Relaxed surfaces of Ba2SnO4 (I4/mmm)

Miller indices refer to the conventional cell with roughly a = 4.1 Å, c = 13.3 Å. A slab's termination, or an adsorbate's site, needn't be the most stable one. Unless it was free, the lattice is the bulk crystal's, which may come from another functional.

A (110) slab (8 Ba, 16 O and 4 Sn atoms), relaxed in r2SCAN:
28
Lattice="5.8808 0 0 -2.9404 6.6577 0 0 0 27.5615" pbc="T T F"
O 1.784 0 8.252
Ba 2.953 1.992 9.329
Ba 0.013 4.666 9.329
Sn 0.166 0 9.408
O -0.171 2.001 9.36
O 2.77 4.657 9.36
O 4.289 0 10.669
O 1.332 0 11.06
Sn 2.962 0 12.296
Ba -0.024 1.954 12.325
O 2.954 2.069 12.286
O 0.014 4.589 12.286
Ba 2.916 4.704 12.325
O 4.507 0 13.682
O 1.566 0 13.88
Ba 2.916 1.954 15.236
Ba -0.024 4.704 15.236
Sn 0.022 0 15.266
O 0.014 2.069 15.275
O 2.954 4.589 15.275
O 4.273 0 16.501
O 1.349 0 16.893
Sn 3.106 0 18.154
Ba 0.013 1.992 18.233
O 2.77 2.001 18.202
O -0.171 4.657 18.202
Ba 2.953 4.666 18.233
O 4.724 0 19.309

A (211) slab (24 Ba, 48 O and 12 Sn atoms), relaxed in r2SCAN:
84
Lattice="9.2983 0 0 -3.7193 13.4446 0 0 0 26.8507" pbc="T T F"
O -1.921 13.347 8.055
Ba -0.053 4.663 8.334
O 2.711 5.035 8.336
O 3.118 8.742 8.377
Ba 2.831 11.493 8.386
O 0.175 2.207 8.846
O 7.288 6.569 8.874
Sn 2.705 6.909 8.866
O 0.967 13.314 8.882
Sn 0.089 0.14 8.968
Ba 2.999 1.885 9.031
O 5.332 11.5 9.121
Ba 5.719 8.858 9.46
O 7.493 0.213 9.719
O 0.93 6.87 9.731
Ba -0.923 11.74 9.911
Ba 5.65 4.898 10.092
O 5.508 2.372 10.543
O 3.83 6.853 10.516
O -1.035 9.089 10.478
Sn 5.602 0.319 10.618
Sn -0.988 7.026 10.57
O 0.912 0.176 10.827
O -0.853 4.915 10.873
O 2 11.64 10.921
Ba 8.382 2.318 11.356
Ba 1.763 9.089 11.375
O 3.725 0.342 11.604
O 6.503 7.061 11.62
Ba 1.809 5.168 11.905
Ba 4.647 11.91 11.877
O 4.639 9.249 12.078
O 1.849 2.579 12.355
O -0.028 7.21 12.434
O 6.558 0.482 12.501
Sn 4.648 7.233 12.479
Sn 1.902 0.524 12.562
O 4.628 5.184 12.725
O -1.838 11.923 12.925
Ba 4.635 2.551 13.137
Ba -1.863 9.283 13.156
O 2.758 7.363 13.292
O 0.032 0.646 13.559
Ba 7.452 5.457 13.714
Ba 0.933 12.17 13.694
O 0.909 9.53 13.925
O 7.46 2.825 14.126
Sn 0.888 7.484 14.289
O 5.53 7.527 14.349
O 2.818 0.798 14.417
Sn 7.44 0.776 14.372
O 0.94 5.429 14.496
O 3.729 12.204 14.772
Ba 0.98 2.841 14.946
Ba 3.722 9.543 14.974
O 5.585 0.948 15.231
O -0.935 7.666 15.247
Ba 3.705 5.69 15.495
Ba -2.693 12.364 15.476
O 6.369 9.813 15.929
O 3.642 3.094 15.977
O 1.878 7.832 16.024
Sn 6.486 7.689 16.233
Sn 3.777 0.983 16.281
O 8.258 1.156 16.334
O 6.58 5.636 16.308
O 0.105 12.364 16.373
Ba 6.438 3.11 16.759
Ba -0.007 9.713 16.939
O 1.859 1.138 17.12
O 4.595 7.796 17.132
Ba 2.65 12.595 17.391
O 3.036 9.953 17.73
Ba -0.21 6.124 17.82
Sn 2.701 7.868 17.882
Sn 0.085 1.1 17.984
O 4.799 1.44 17.977
O 2.614 5.801 18.005
O -1.897 8.139 17.969
O 0.078 2.973 18.515
Ba 2.842 3.345 18.517
Ba 5.537 9.961 18.465
O 5.251 12.711 18.474
O 0.991 8.106 18.796

A (312) slab (16 Ba, 32 O and 8 Sn atoms), relaxed in r2SCAN with the first 21 atoms held:
56
Lattice="7.2781 0 0 2.5264 12.2612 0 0 0 26.1439" pbc="T T F"
Sn 2.526 9.441 11.393
Ba 6.682 4 11.77
O 4.417 10.173 11.794
O 5.496 1.425 12.038
O 3.12 7.555 12.038
O 1.824 4.938 12.283
Ba 6.837 11.111 12.306
Sn 3.714 5.67 12.683
Ba 0.592 0.229 13.06
O 5.605 6.403 13.084
O 4.308 3.785 13.328
O 9.211 9.916 13.328
O 3.012 1.167 13.573
Ba 8.025 7.341 13.596
Sn 4.902 1.9 13.973
O 6.793 2.632 14.374
Ba 4.306 8.72 14.35
O 5.496 0.015 14.618
O 3.12 6.145 14.618
Ba 1.935 3.57 14.886
O 6.726 9.658 14.863
Ba 7.885 2.988 8.106
O 6.88 0.304 8.266
O 4.28 6.513 8.307
Ba 8.225 10.335 8.577
O 2.894 3.944 8.663
Sn 4.794 4.707 8.875
O 6.825 5.156 9.049
O 5.47 2.813 9.414
O 3.087 9.159 9.428
Ba 4.275 11.602 9.423
Ba 1.982 6.422 9.583
O 6.756 12.258 9.774
Sn 6.051 0.949 10.049
Ba 5.376 7.742 10.366
O 0.705 1.734 10.476
O 4.387 5.184 10.822
O 9.227 11.372 10.836
O 7.875 8.746 10.878
Ba 3.141 2.623 11.035
Sn 8.665 10.42 15.341
O 3.274 11.187 15.529
Ba 5.589 4.972 15.651
O 4.364 2.411 15.933
O 1.922 8.474 15.929
Ba 5.633 12.018 16.065
O 8.009 6.066 16.381
Sn 2.671 6.638 16.512
O 4.533 7.325 16.79
O 7.846 10.892 17.146
Ba 6.605 1.015 17.163
O 3.292 4.762 17.191
O 1.812 1.956 17.269
Ba 6.881 8.416 17.306
Sn 3.482 2.857 17.735
O 4.93 2.242 18.787

A (310) slab (16 Ba, 32 O and 8 Sn atoms), relaxed in r2SCAN with the first 16 atoms held:
56
Lattice="9.357 0 0 0.1171 9.3563 0 0 0 26.3198" pbc="T T F"
O 7.047 2.339 11.845
O 2.427 7.017 11.845
Sn 8.433 0.936 12.502
O 0.547 2.388 12.502
Ba 2.429 4.247 12.502
Ba 5.197 6.981 12.502
O 7.08 8.84 12.502
O 5.199 4.21 13.16
O 0.579 8.888 13.16
Ba 5.201 1.44 13.817
Ba 7.969 4.174 13.817
O 0.495 6.033 13.817
Sn 1.965 7.485 13.817
O 3.436 8.937 13.817
O 7.971 1.403 14.475
O 3.351 6.082 14.475
O 8.092 1.281 7.984
Ba 3.306 3.166 8.746
Ba 6.267 6.09 8.746
Sn 0.142 9.331 8.667
O 1.517 1.435 8.823
O 8.02 7.857 8.823
O 6.052 3.347 9.186
O 1.505 7.951 9.286
Ba 6.222 0.558 9.664
Ba 8.838 3.142 9.664
O 1.633 4.996 9.664
O 4.458 7.786 9.664
Sn 2.849 6.59 9.907
O 4.256 5.165 10.482
O 8.904 0.459 10.605
O 4.119 2.328 11.145
O 7.095 5.266 11.145
Ba 2.299 0.445 11.196
Sn 5.668 3.735 11.153
Ba 9 7.063 11.196
Ba 1.322 1.428 15.055
Ba 8.03 8.052 15.055
O 3.231 3.208 15.15
Sn 4.739 4.676 15.172
O 6.226 6.166 15.15
O 6.127 3.271 15.668
O 1.562 7.893 15.809
O 5.951 0.464 16.307
O 8.936 3.412 16.307
Ba 1.547 5.122 16.414
Ba 4.333 7.874 16.414
Sn 7.495 1.886 16.525
O 8.916 0.447 16.966
O 4.312 5.108 17.139
Ba 4.383 2.27 17.674
Ba 7.149 5.002 17.674
Sn 0.97 8.493 17.655
O 2.538 0.05 17.984
O 9.392 6.819 17.984
O 6.775 2.615 18.262

A (301) slab (32 Ba, 64 O and 16 Sn atoms), relaxed in r2SCAN:
112
Lattice="8.3166 0 0 -2.0792 20.081 0 0 0 26.8293" pbc="T T F"
O 0.002 0.564 7.835
Ba 1.886 2.24 8.198
Ba 6.427 2.238 8.186
O 2.059 4.85 8.61
O 6.261 4.841 8.608
O 4.161 6.831 8.767
O -0.001 6.894 8.763
Sn 2.073 6.864 8.781
Sn 6.245 6.854 8.79
O 2.094 8.879 9.025
O 6.225 8.87 9.052
Ba 2.082 11.414 9.212
Ba 6.235 11.408 9.218
O 0.014 13.415 9.232
O 4.144 13.412 9.232
O 4.16 1.853 9.394
Ba 2.078 15.367 9.586
Ba 6.237 15.381 9.558
Sn 6.237 19.954 9.714
O 2.104 0.065 9.892
O 6.208 0.057 9.887
O 2.074 17.948 9.86
O 6.238 17.903 9.867
Sn 2.076 19.958 9.929
O -0.012 2.119 10.148
Ba 4.151 4.691 10.412
Ba 0.005 4.736 10.526
O 6.223 6.619 10.828
O 2.095 6.654 10.817
Ba 0.002 8.514 10.959
Ba 4.16 8.508 10.953
O 0.003 11.161 11.103
O 4.155 11.163 11.108
Sn 0 13.223 11.296
Sn 4.158 13.224 11.297
O 6.238 13.217 11.348
O 2.079 13.226 11.363
O 0 15.291 11.476
O 4.157 15.291 11.473
Ba -0.041 17.975 11.722
Ba 4.195 17.973 11.723
O 4.159 0.012 11.942
O 6.234 19.903 11.893
Ba 1.978 1.741 12.204
Ba 6.343 1.721 12.173
O 2.098 4.33 12.539
O 6.235 4.336 12.65
Sn 2.088 6.366 12.847
O 4.163 6.387 12.85
O 0.001 6.386 12.86
Sn 6.234 6.404 12.865
O 2.08 8.427 13.131
O 6.243 8.475 13.076
Ba 2.082 11.067 13.258
Ba 6.236 11.084 13.256
O -0.002 13.026 13.414
O 4.16 13.031 13.416
Ba 2.077 14.99 13.571
Ba 6.239 14.973 13.573
O 2.078 17.63 13.698
O 6.232 17.582 13.753
O -0.005 19.67 13.979
Sn 2.07 19.691 13.982
O 4.157 19.671 13.97
Sn 6.241 19.653 13.964
O 0.002 1.64 14.179
O 4.139 1.646 14.29
Ba 4.259 4.235 14.625
Ba -0.105 4.255 14.656
O 2.079 5.964 14.888
O 6.241 6.154 14.936
Ba -0.036 8.084 15.106
Ba 4.2 8.082 15.107
O 0.001 10.766 15.356
O 4.158 10.766 15.353
Sn 0.001 12.833 15.533
O 2.08 12.832 15.466
Sn 4.158 12.834 15.534
O 6.237 12.84 15.482
O 0.003 14.894 15.722
O 4.155 14.896 15.726
Ba -0.001 17.549 15.877
Ba 4.157 17.543 15.871
O 2.063 19.403 16.012
O 6.252 19.438 16.001
Ba 6.232 1.24 16.304
Ba 2.086 1.285 16.417
O 6.249 3.857 16.682
O 0.03 5.92 16.942
O 4.133 5.911 16.938
Sn 2.083 6.1 16.901
O 2.085 8.109 16.97
O 6.237 8.154 16.962
Sn 6.238 6.103 17.115
Ba 2.081 10.69 17.243
Ba 6.238 10.676 17.271
O 2.077 4.123 17.435
O 0.014 12.645 17.597
O 4.144 12.642 17.597
Ba 2.076 14.643 17.618
Ba 6.24 14.649 17.611
O 2.064 17.178 17.804
O 6.25 17.187 17.777
Sn 2.085 19.193 18.048
Sn 6.23 19.203 18.039
O -0.003 19.226 18.062
O 4.159 19.163 18.067
O -0.023 1.135 18.222
O 4.179 1.126 18.22
Ba -0.19 3.738 18.644
Ba 4.352 3.736 18.632
O 6.236 5.412 18.995

A (100) slab (10 Ba, 20 O and 5 Sn atoms), relaxed in r2SCAN:
35
Lattice="4.1583 0 0 0 13.3154 0 0 0 24.1166" pbc="T T F"
O 2.079 6.658 7.849
O 2.079 0 7.942
Sn 0 0 7.977
O 0 2.046 8.036
Ba 0 4.643 8.021
Ba 0 8.672 8.021
O 0 11.27 8.036
O 2.079 4.583 9.909
Sn 2.079 6.658 9.921
O 2.079 8.733 9.909
O 0 0 10.019
Ba 2.079 1.907 9.956
O 0 6.658 9.98
Ba 2.079 11.408 9.956
Sn 0 0 12.058
O 2.079 0 12.058
O 0 2.089 12.058
Ba 0 4.698 12.058
O 2.079 6.658 12.058
Ba 0 8.617 12.058
O 0 11.226 12.058
O 0 0 14.098
O 0 6.658 14.137
Ba 2.079 1.907 14.161
O 2.079 4.583 14.208
Sn 2.079 6.658 14.196
O 2.079 8.733 14.208
Ba 2.079 11.408 14.161
Sn 0 0 16.139
O 0 2.046 16.081
Ba 0 4.643 16.095
Ba 0 8.672 16.095
O 0 11.27 16.081
O 2.079 0 16.174
O 2.079 6.658 16.267

A (101) slab (16 Ba, 32 O and 8 Sn atoms), relaxed in r2SCAN:
56
Lattice="7.2781 0 0 2.3758 7.9701 0 0 0 31.6771" pbc="T T F"
O 3.205 7.703 7.975
Ba 2.876 1.121 8.575
Ba 4.162 5.449 8.612
O 5.219 0.574 9.496
O 6.468 4.603 9.497
Sn 7.166 0.021 9.72
O 2.986 3.427 9.768
O 7.87 2.016 9.932
Sn 8.323 4.028 9.945
O 1.832 5.929 9.946
O 4.271 7.415 10.537
Ba 5.478 2.643 11.21
Ba 6.713 6.712 11.31
O 6.712 0.178 11.86
O 8.086 4.094 11.948
Ba 1.725 1.539 12.455
Ba 2.994 5.729 12.468
O 4.194 0.942 13.245
O 5.423 4.866 13.185
Sn 6.086 0.361 13.841
O 6.709 2.337 13.846
Sn 7.294 4.326 13.865
O 7.87 6.332 13.861
O 3.088 7.739 14.435
O 1.882 3.797 14.564
Ba 4.304 3.049 15.241
Ba 5.511 7.043 15.271
O 5.533 0.524 15.838
O 6.647 4.523 15.839
Ba 0.599 1.999 16.437
Ba 9.046 5.974 16.406
O 3.02 1.25 17.113
O 4.19 5.279 17.242
Sn 4.886 0.721 17.812
O 5.472 2.71 17.831
Sn 6.095 4.686 17.836
O 6.686 6.685 17.816
O 7.987 4.106 18.432
O 6.757 0.182 18.492
Ba 3.177 3.508 19.222
Ba 4.284 7.288 19.209
O 4.094 0.953 19.729
O 5.468 4.87 19.817
Ba 7.843 6.305 20.367
Ba 6.703 2.405 20.467
O 3.007 5.603 21.14
Sn 3.857 1.019 21.732
O 4.31 3.031 21.745
O 5.446 7.089 21.731
O 1.916 1.621 21.909
Sn 5.015 5.027 21.957
O 5.712 0.444 22.18
O 6.961 4.474 22.181
Ba 2.027 3.926 23.102
Ba 3.116 7.569 23.065
O 4.073 5.314 23.702

A (112) slab (8 Ba, 16 O and 4 Sn atoms), relaxed in r2SCAN:
28
Lattice="5.8808 0 0 0 7.2781 0 0 0 26.5589" pbc="T T F"
O 1.907 0.546 8.262
O 5.583 5.726 8.347
Ba 3.009 5.608 8.431
Sn 0.209 0.115 9.245
O 5.72 1.912 10.04
Ba 2.99 1.798 10.175
O 4.309 6.786 10.534
O 1.35 6.657 10.76
O 2.915 4.26 11.031
Ba 5.835 4.36 11.028
Sn 2.941 6.116 11.953
Ba 5.843 0.573 12.745
O 2.922 0.721 12.815
O 4.473 5.511 13.204
O 1.532 5.482 13.355
O 5.863 2.993 13.744
Ba 2.902 3.142 13.814
Sn 0.001 4.877 14.606
Ba 2.895 6.632 15.531
O 5.855 6.732 15.528
O 4.29 4.335 15.799
O 1.368 4.206 16.025
Ba 0.049 1.917 16.384
O 2.78 1.803 16.519
Sn 3.149 3.6 17.314
Ba 0.069 5.384 18.128
O 2.643 5.266 18.212
O 4.848 3.168 18.297

A (213) slab (24 Ba, 48 O and 12 Sn atoms), relaxed in r2SCAN:
84
Lattice="9.2983 0 0 -1.8597 14.4369 0 0 0 26.209" pbc="T T F"
O 5.613 8.478 7.422
O 6.519 1.536 7.621
Ba 7.634 9.825 8.549
O -1.552 12.183 8.617
Ba 0.591 13.093 8.634
O 0.819 0.824 8.917
Ba 8.467 2.64 8.873
Ba 1.836 5.847 8.886
O -0.025 7.661 8.948
Sn 4.673 7.839 8.924
Sn 5.52 0.659 8.976
O 2.86 8.305 9.547
O 3.754 1.317 9.561
O 4.606 5.985 9.596
O 3.641 13.241 9.569
O 0.99 10.594 9.838
O 1.727 3.541 9.904
Ba 6.604 13.55 10.239
Sn 0.936 8.666 10.439
O 5.645 8.725 10.439
Sn 1.845 1.512 10.49
O 6.538 1.475 10.528
Ba 7.518 6.539 10.559
Ba 3.616 10.875 10.606
Ba 4.616 3.631 10.708
O 1.075 6.722 11.316
O 0.146 14.01 11.272
O 7.457 4.072 11.42
O -0.923 8.995 11.399
O 0.002 1.776 11.495
O 6.453 11.325 11.61
O 2.817 2.222 12.2
Ba 3.689 7.245 12.204
O 1.914 9.302 12.198
Sn 6.519 9.402 12.228
Ba 2.742 14.432 12.222
Sn 7.452 2.149 12.281
Ba -0.009 11.53 12.264
Ba 0.901 4.275 12.392
O 6.501 7.438 12.941
O 2.861 11.946 13.031
O 5.582 2.612 13.091
O 4.646 9.637 13.118
O 7.367 0.303 13.178
O 3.727 4.811 13.268
Ba 0.029 7.974 13.817
Ba 0.939 0.719 13.945
Sn 2.776 10.1 13.928
Sn 3.709 2.847 13.981
O 8.314 2.947 14.011
Ba 6.539 5.004 14.005
O 7.411 10.027 14.009
Ba 5.626 12.253 13.986
O 3.776 0.924 14.599
O 0.928 10.473 14.714
O 1.853 3.254 14.81
O 2.771 8.177 14.789
O -0.145 5.527 14.893
O -1.076 12.676 14.937
Ba 5.612 8.618 15.501
Ba 6.612 1.374 15.603
Ba 2.71 5.71 15.65
Sn -0.915 10.737 15.719
O 3.691 10.774 15.681
O 4.583 3.524 15.77
Sn -0.006 3.583 15.77
Ba 1.765 13.136 15.97
O -0.798 8.707 16.305
O -0.061 1.655 16.371
O 5.622 6.264 16.613
O 6.474 10.932 16.648
O 4.728 13.445 16.64
O 7.369 3.943 16.662
Sn 4.708 11.59 17.233
Sn 5.555 4.409 17.285
O 0.955 4.588 17.261
Ba 8.392 6.402 17.323
Ba 1.761 9.609 17.336
O 0.111 11.425 17.292
O 2.482 0.066 17.592
Ba -1.521 13.592 17.575
Ba 2.595 2.424 17.66
O 3.709 10.713 18.588
O 4.615 3.771 18.787
